Relaxed crystal structures

Mn2InTiTe5 (P4/mmm), relaxed in r2SCAN+rVV10:
{"group": "P4/mmm", "cell": {"a": 3.873, "c": 16.598}, "sites": [["Mn", "2g", 0, 0, 0.1795], ["In", "1a", 0, 0, 0], ["Ti", "1b", 0, 0, 0.5], ["Te", "1d", 0.5, 0.5, 0.5], ["Te", "2g", 0, 0, 0.3379], ["Te", "2h", 0.5, 0.5, 0.1349]]}

Mn2InTiTe5 (P3m1), relaxed in r2SCAN+rVV10:
{"group": "P3m1", "cell": {"a": 4.227, "c": 17.174}, "sites": [["Te", "1a", 0, 0, 0], ["In", "1b", "1/3", "2/3", 0.0799], ["Te", "1b", "1/3", "2/3", 0.2406], ["Mn", "1c", "2/3", "1/3", 0.3197], ["Te", "1a", 0, 0, 0.4187], ["Ti", "1c", "2/3", "1/3", 0.5102], ["Te", "1b", "1/3", "2/3", 0.5964], ["Mn", "1b", "1/3", "2/3", 0.7574], ["Te", "1c", "2/3", "1/3", 0.8183]]}

Mn2InTiTe5 (Pm), relaxed in r2SCAN+rVV10:
{"group": "Pm", "cell": {"a": 7.422, "b": 4.207, "c": 17.282, "beta": 90.18}, "sites": [["Te", "1a", 0, 0, 0], ["Te", "1b", 0.4809, 0.5, 0.0064], ["Mn", "1a", 0.3226, 0, 0.0719], ["In", "1b", 0.8212, 0.5, 0.0703], ["Te", "1a", 0.3012, 0, 0.2287], ["Te", "1b", 0.827, 0.5, 0.2346], ["Ti", "1b", 0.1607, 0.5, 0.3195], ["Mn", "1a", 0.6338, 0, 0.3031], ["Te", "1a", -0.0108, 0, 0.4057], ["Te", "1b", 0.4858, 0.5, 0.4064], ["Ti", "1b", 0.1604, 0.5, 0.4933], ["Mn", "1a", 0.6335, 0, 0.5122], ["Te", "1a", 0.3025, 0, 0.5853], ["Te", "1b", 0.8294, 0.5, 0.5781], ["Mn", "1a", 0.3224, 0, 0.7416], ["In", "1b", 0.8375, 0.5, 0.7427], ["Te", "1a", 0.6503, 0, 0.8092], ["Te", "1b", 0.1722, 0.5, 0.8116]]}

Mn2InTiTe5 (P3), relaxed in r2SCAN+rVV10:
{"group": "P3", "cell": {"a": 7.621, "c": 44.198}, "sites": [["Ti", "1a", 0, 0, 0.0745], ["Ti", "3d", 0.4995, 0.0005, 0.0747], ["Ti", "1a", 0, 0, 0.9257], ["Ti", "3d", 0.499, -0.0005, 0.9255], ["Te", "1b", "1/3", "2/3", 0.0369], ["Te", "3d", 0.8335, 0.666, 0.0367], ["Te", "1c", "2/3", "1/3", 0.1138], ["Te", "3d", 0.1688, 0.333, 0.1129], ["Te", "1c", "2/3", "1/3", 0.9634], ["Te", "3d", 0.1675, 0.334, 0.9635], ["Te", "1b", "1/3", "2/3", 0.8864], ["Te", "3d", 0.8358, 0.667, 0.8874], ["Te", "3d", 0.2993, -0.034, 0.1964], ["Mn", "1a", 0, 0, 0.2221], ["Mn", "1b", "1/3", "2/3", 0.2221], ["In", "1c", "2/3", "1/3", 0.21], ["Mn", "3d", 0.3249, -0.0084, 0.259], ["Te", "1a", 0, 0, 0.2828], ["Te", "1b", "1/3", "2/3", 0.2828], ["Te", "1c", "2/3", "1/3", 0.2783], ["Te", "3d", 0.3339, 0.0005, 0.3579], ["Mn", "1a", 0, 0, 0.3804], ["Mn", "1b", "1/3", "2/3", 0.3804], ["Mn", "1c", "2/3", "1/3", 0.3804], ["Mn", "3d", 0.3335, 0.0001, 0.4192], ["Te", "1a", 0, 0, 0.4416], ["Te", "1b", "1/3", "2/3", 0.4416], ["Te", "1c", "2/3", "1/3", 0.4417], ["Te", "3d", 0.3333, 0.0004, 0.5187], ["In", "1a", 0, 0, 0.549], ["In", "1b", "1/3", "2/3", 0.5487], ["In", "1c", "2/3", "1/3", 0.549], ["In", "1a", 0, 0, 0.612], ["In", "1b", "1/3", "2/3", 0.6116], ["In", "1c", "2/3", "1/3", 0.612], ["Te", "3d", 0.3334, -0.0011, 0.642], ["Te", "1a", 0, 0, 0.7173], ["Te", "1b", "1/3", "2/3", 0.7219], ["Te", "1c", "2/3", "1/3", 0.7173], ["Mn", "3d", 0.3333, 0.0084, 0.7412], ["Mn", "1a", 0, 0, 0.7781], ["In", "1b", "1/3", "2/3", 0.7904], ["Mn", "1c", "2/3", "1/3", 0.7781], ["Te", "3d", 0.3333, 0.0343, 0.8037]]}

Mn2InTiTe5 (P1), relaxed in r2SCAN+rVV10:
{"group": "P1", "cell": {"a": 7.602, "b": 7.606, "c": 44.316, "alpha": 91.6, "beta": 91.71, "gamma": 119.98}, "sites": [["Mn", "1a", 0, 0, 0], ["Mn", "1a", 0.0071, 0.6752, 0.1225], ["Mn", "1a", 0.1219, 0.1269, 0.3821], ["Mn", "1a", 0.1956, 0.532, 0.6006], ["Mn", "1a", 0.2097, 0.2124, 0.639], ["Mn", "1a", 0.3188, 0.3206, 0.9619], ["Mn", "1a", 0.3333, 0.6667, 0], ["Mn", "1a", 0.4089, 0.3734, 0.1235], ["Mn", "1a", 0.5302, 0.2007, 0.6006], ["Mn", "1a", 0.5433, 0.8793, 0.6398], ["Mn", "1a", 0.6535, 0.9859, 0.9619], ["Mn", "1a", 0.6672, 0.3339, 0.0016], ["Mn", "1a", 0.7054, 0.0714, 0.1225], ["Mn", "1a", 0.8643, 0.8661, 0.6006], ["Mn", "1a", 0.8763, 0.5457, 0.6389], ["Mn", "1a", 0.9882, 0.6553, 0.9619], ["In", "1a", 0.0579, 0.0571, 0.1714], ["In", "1a", 0.2542, 0.5892, 0.7691], ["In", "1a", 0.2756, 0.6102, 0.832], ["In", "1a", 0.3904, 0.7221, 0.1716], ["In", "1a", 0.5875, 0.2558, 0.7691], ["In", "1a", 0.6089, 0.2767, 0.832], ["In", "1a", 0.9208, 0.9225, 0.7691], ["In", "1a", 0.9422, 0.9435, 0.832], ["Ti", "1a", 0.0963, 0.1018, 0.3072], ["Ti", "1a", 0.1044, 0.6071, 0.3062], ["Ti", "1a", 0.1375, 0.647, 0.458], ["Ti", "1a", 0.1474, 0.1519, 0.457], ["Ti", "1a", 0.5904, 0.6043, 0.3062], ["Ti", "1a", 0.5931, 0.0931, 0.3062], ["Ti", "1a", 0.6529, 0.1625, 0.458], ["Ti", "1a", 0.6529, 0.6471, 0.458], ["Te", "1a", 0.0119, 0.6785, 0.0231], ["Te", "1a", 0.0167, 0.6829, 0.1862], ["Te", "1a", 0.0383, 0.0387, 0.1062], ["Te", "1a", 0.1888, 0.1919, 0.5777], ["Te", "1a", 0.2161, 0.552, 0.6618], ["Te", "1a", 0.2436, 0.2457, 0.7388], ["Te", "1a", 0.2465, 0.4202, 0.2681], ["Te", "1a", 0.2508, 0.9252, 0.2681], ["Te", "1a", 0.286, 0.2869, 0.8622], ["Te", "1a", 0.305, 0.48, 0.4195], ["Te", "1a", 0.3049, 0.9689, 0.4195], ["Te", "1a", 0.3125, 0.6464, 0.9389], ["Te", "1a", 0.3369, 0.3411, 0.023], ["Te", "1a", 0.3674, 0.6969, 0.1063], ["Te", "1a", 0.4405, 0.3946, 0.187], ["Te", "1a", 0.4427, 0.7813, 0.3453], ["Te", "1a", 0.45, 0.2844, 0.3447], ["Te", "1a", 0.4921, 0.3308, 0.4964], ["Te", "1a", 0.4933, 0.8309, 0.4939], ["Te", "1a", 0.5225, 0.8589, 0.5786], ["Te", "1a", 0.5511, 0.2214, 0.6618], ["Te", "1a", 0.5771, 0.9123, 0.7388], ["Te", "1a", 0.6191, 0.9538, 0.8622], ["Te", "1a", 0.6462, 0.3133, 0.94], ["Te", "1a", 0.6744, 0.0035, 0.0231], ["Te", "1a", 0.6951, 0.3632, 0.0925], ["Te", "1a", 0.7286, 0.1062, 0.1862], ["Te", "1a", 0.7502, 0.4225, 0.2692], ["Te", "1a", 0.7514, 0.9207, 0.2681], ["Te", "1a", 0.7939, 0.9691, 0.4195], ["Te", "1a", 0.801, 0.4724, 0.4187], ["Te", "1a", 0.8554, 0.5252, 0.5775], ["Te", "1a", 0.8855, 0.8864, 0.6618], ["Te", "1a", 0.9105, 0.5792, 0.7388], ["Te", "1a", 0.9382, 0.7735, 0.3447], ["Te", "1a", 0.939, 0.2853, 0.3447], ["Te", "1a", 0.9522, 0.62, 0.8622], ["Te", "1a", 0.9791, 0.9795, 0.9389], ["Te", "1a", 0.9952, 0.3306, 0.4964], ["Te", "1a", 0.9953, 0.8338, 0.4964]]}

Mn2InTiTe5 (Cmcm), relaxed in r2SCAN+rVV10:
{"group": "Cmcm", "cell": {"a": 3.977, "b": 13.547, "c": 17.774}, "sites": [["Ti", "4a", 0, 0, 0], ["Mn", "8f", 0, 0.2758, 0.1064], ["In", "4c", 0, 0.5289, 0.25], ["Te", "4c", 0, 0.1893, 0.25], ["Te", "8f", 0, 0.3609, 0.5424], ["Te", "8f", 0, 0.084, 0.6416]]}

Mn2InTiTe5 (P3), relaxed in r2SCAN+rVV10:
{"group": "P3", "cell": {"a": 7.583, "c": 44.251}, "sites": [["In", "3d", 0.4988, 0.0001, 0], ["Ti", "1a", 0, 0, 0.0966], ["Ti", "3d", 0.5007, 0.0044, 0.0965], ["Ti", "1a", 0, 0, 0.9034], ["Ti", "3d", 0.4966, -0.0046, 0.9034], ["Te", "1b", "1/3", "2/3", 0.0585], ["Te", "3d", 0.8352, 0.6691, 0.0574], ["Te", "1c", "2/3", "1/3", 0.1354], ["Te", "3d", 0.1689, 0.3337, 0.1342], ["Te", "1c", "2/3", "1/3", 0.9414], ["Te", "3d", 0.1661, 0.331, 0.9425], ["Te", "1b", "1/3", "2/3", 0.8644], ["Te", "3d", 0.8352, 0.6664, 0.8657], ["Te", "3d", 0.3446, 0.0114, 0.2176], ["In", "1a", 0, 0, 0.2437], ["In", "1b", "1/3", "2/3", 0.2437], ["Mn", "1c", "2/3", "1/3", 0.2458], ["Te", "1a", 0, 0, 0.3066], ["Te", "1b", "1/3", "2/3", 0.3066], ["Te", "1c", "2/3", "1/3", 0.3062], ["Mn", "3d", 0.6666, 0.0036, 0.3378], ["Te", "3d", 0.3306, -0.0028, 0.3709], ["In", "3d", 0.3321, -0.0012, 0.4327], ["Te", "1a", 0, 0, 0.4628], ["Te", "1b", "1/3", "2/3", 0.4628], ["Te", "1c", "2/3", "1/3", 0.4623], ["Te", "3d", 0.3334, 0, 0.5396], ["Mn", "1a", 0, 0, 0.5625], ["Mn", "1b", "1/3", "2/3", 0.5625], ["Mn", "1c", "2/3", "1/3", 0.5625], ["Mn", "3d", 0.3334, 0, 0.6008], ["Te", "1a", 0, 0, 0.6236], ["Te", "1b", "1/3", "2/3", 0.6237], ["Te", "1c", "2/3", "1/3", 0.6237], ["Te", "3d", 0.6676, 0.001, 0.6988], ["Mn", "3d", 0.3333, -0.0013, 0.7217], ["Mn", "3d", 0.6683, 0.0018, 0.76], ["Te", "3d", 0.3332, -0.0021, 0.7828]]}

Mn2InTiTe5 (P3), relaxed in r2SCAN+rVV10:
{"group": "P3", "cell": {"a": 7.585, "c": 45.28}, "sites": [["Ti", "1a", 0, 0, 0.0718], ["Ti", "3d", 0.4992, 0.0005, 0.0719], ["Ti", "1a", 0, 0, 0.9252], ["Ti", "3d", 0.5011, -0.0006, 0.9252], ["Te", "1b", "1/3", "2/3", 0.0346], ["Te", "3d", 0.8336, 0.6664, 0.0345], ["Te", "1c", "2/3", "1/3", 0.1099], ["Te", "3d", 0.1685, 0.3333, 0.1094], ["Te", "1c", "2/3", "1/3", 0.9625], ["Te", "3d", 0.1663, 0.3335, 0.9626], ["Te", "1b", "1/3", "2/3", 0.8872], ["Te", "3d", 0.8312, 0.6665, 0.8877], ["Te", "3d", 0.3349, 0.0021, 0.1908], ["Mn", "3d", 0.666, -0.0018, 0.2131], ["Mn", "3d", 0.3341, 0.0013, 0.2506], ["Te", "3d", 0.6661, -0.001, 0.2729], ["Te", "1a", 0, 0, 0.3455], ["Te", "1b", "1/3", "2/3", 0.3472], ["Te", "1c", "2/3", "1/3", 0.3471], ["Mn", "3d", 0.3229, 0, 0.3692], ["Mn", "1b", "1/3", "2/3", 0.4054], ["Mn", "1c", "2/3", "1/3", 0.4054], ["Te", "3d", 0.3577, 0, 0.4304], ["In", "1a", 0, 0, 0.4475], ["In", "1a", 0, 0, 0.5087], ["Te", "3d", 0.6426, -0.0001, 0.5261], ["Mn", "1b", "1/3", "2/3", 0.551], ["Mn", "1c", "2/3", "1/3", 0.5509], ["Mn", "3d", 0.6773, 0, 0.5873], ["Te", "1a", 0, 0, 0.6111], ["Te", "1b", "1/3", "2/3", 0.6092], ["Te", "1c", "2/3", "1/3", 0.6092], ["Te", "3d", 0.6669, 0.0019, 0.6851], ["In", "1a", 0, 0, 0.7146], ["In", "1b", "1/3", "2/3", 0.7143], ["In", "1c", "2/3", "1/3", 0.7154], ["In", "1a", 0, 0, 0.7762], ["In", "1b", "1/3", "2/3", 0.7756], ["In", "1c", "2/3", "1/3", 0.7769], ["Te", "3d", 0.6642, -0.0037, 0.8059]]}

MnTi2Te4 (P-3m1), relaxed in r2SCAN+rVV10:
{"group": "P-3m1", "cell": {"a": 3.987, "c": 12.91}, "sites": [["Mn", "1a", 0, 0, 0], ["Ti", "2c", 0, 0, 0.257], ["Te", "2d", "1/3", "2/3", 0.1269], ["Te", "2d", "2/3", "1/3", 0.3778]]}

Mn2InTiTe5 (P21/m), relaxed in r2SCAN+rVV10:
{"group": "P2_1/m", "cell": {"a": 7.196, "b": 4.042, "c": 33.069, "beta": 93.99}, "sites": [["Mn", "2e", 0.0055, 0.25, 0.2212], ["Mn", "2e", 0.253, 0.25, 0.0006], ["Mn", "2e", 0.5189, 0.25, 0.7834], ["Mn", "2e", 0.7768, 0.25, 0.5043], ["In", "2e", 0.6255, 0.25, 0.1103], ["In", "2e", 0.8835, 0.25, 0.8917], ["Ti", "2e", 0.4824, 0.25, 0.6846], ["Ti", "2e", 0.7113, 0.25, 0.4044], ["Te", "2e", 0.0558, 0.25, 0.4483], ["Te", "2e", 0.1414, 0.25, 0.6418], ["Te", "2e", 0.1869, 0.25, 0.8277], ["Te", "2e", 0.3069, 0.25, 0.1676], ["Te", "2e", 0.3711, 0.25, 0.3611], ["Te", "2e", 0.4302, 0.25, 0.5448], ["Te", "2e", 0.5656, 0.25, 0.9506], ["Te", "2e", 0.6709, 0.25, 0.2659], ["Te", "2e", 0.8173, 0.25, 0.7321], ["Te", "2e", 0.9315, 0.25, 0.0485]]}
